Relaxed crystal structures

Ta3Pd3Te14 (P21/m), relaxed in r2SCAN+rVV10:
{"group": "P2_1/m", "cell": {"a": 14.416, "b": 3.777, "c": 20.823, "beta": 105.16}, "sites": [["Pd", "2e", 0.0184, 0.25, 0.2737], ["Pd", "2e", 0.3705, 0.25, 0.6337], ["Pd", "2e", 0.7489, 0.25, 0.9792], ["Ta", "2e", 0.0789, 0.25, 0.8465], ["Ta", "2e", 0.446, 0.25, 0.1914], ["Ta", "2e", 0.8016, 0.25, 0.5435], ["Te", "2e", 0.0466, 0.25, 0.413], ["Te", "2e", 0.0598, 0.25, 0.1519], ["Te", "2e", 0.1202, 0.25, 0.7299], ["Te", "2e", 0.1129, 0.25, 0.9907], ["Te", "2e", 0.1838, 0.25, 0.5557], ["Te", "2e", 0.3138, 0.25, 0.4093], ["Te", "2e", 0.3895, 0.25, 0.0468], ["Te", "2e", 0.4435, 0.25, 0.8596], ["Te", "2e", 0.5553, 0.25, 0.7061], ["Te", "2e", 0.6082, 0.25, 0.4537], ["Te", "2e", 0.6435, 0.25, 0.2776], ["Te", "2e", 0.7076, 0.25, 0.8439], ["Te", "2e", 0.7722, 0.25, 0.1115], ["Te", "2e", 0.841, 0.25, 0.6872]]}

K2AgTaTe4 (Fddd), relaxed in r2SCAN+rVV10:
{"group": "Fddd", "origin": 2, "cell": {"a": 6.337, "b": 14.281, "c": 25.302}, "sites": [["K", "16g", 0.125, 0.125, 0.442], ["Ag", "8a", 0.125, 0.125, 0.125], ["Ta", "8b", 0.125, 0.125, 0.625], ["Te", "32h", 0.102, 0.2662, 0.936]]}

Cu2TaPdTe4 (P-42m), relaxed in r2SCAN+rVV10:
{"group": "P-42m", "cell": {"a": 5.905, "c": 5.981}, "sites": [["Ta", "1a", 0, 0, 0], ["Pd", "1c", 0, 0, 0.5], ["Cu", "2e", 0.5, 0, 0], ["Te", "4n", 0.2637, 0.2637, 0.2515]]}

Ag2CuTaTe4 (P-42m), relaxed in r2SCAN+rVV10:
{"group": "P-42m", "cell": {"a": 6.309, "c": 5.967}, "sites": [["Ag", "2e", 0.5, 0, 0], ["Cu", "1b", 0.5, 0.5, 0.5], ["Ta", "1d", 0.5, 0.5, 0], ["Te", "4n", 0.2587, 0.2587, 0.2683]]}

Rb2CuTaTe4 (Fddd), relaxed in r2SCAN+rVV10:
{"group": "Fddd", "origin": 2, "cell": {"a": 6.006, "b": 14.703, "c": 26.145}, "sites": [["Rb", "16g", 0.125, 0.125, 0.3069], ["Cu", "8a", 0.125, 0.125, 0.125], ["Ta", "8b", 0.125, 0.125, 0.625], ["Te", "32h", 0.127, 0.273, 0.817]]}

Rb2CuTaTe4 (Fddd), relaxed in r2SCAN+rVV10:
{"group": "Fddd", "origin": 2, "cell": {"a": 6.079, "b": 14.574, "c": 26.166}, "sites": [["Rb", "16g", 0.125, 0.125, 0.4445], ["Cu", "8a", 0.125, 0.125, 0.125], ["Ta", "8b", 0.125, 0.125, 0.625], ["Te", "32h", 0.1248, 0.2722, 0.9326]]}
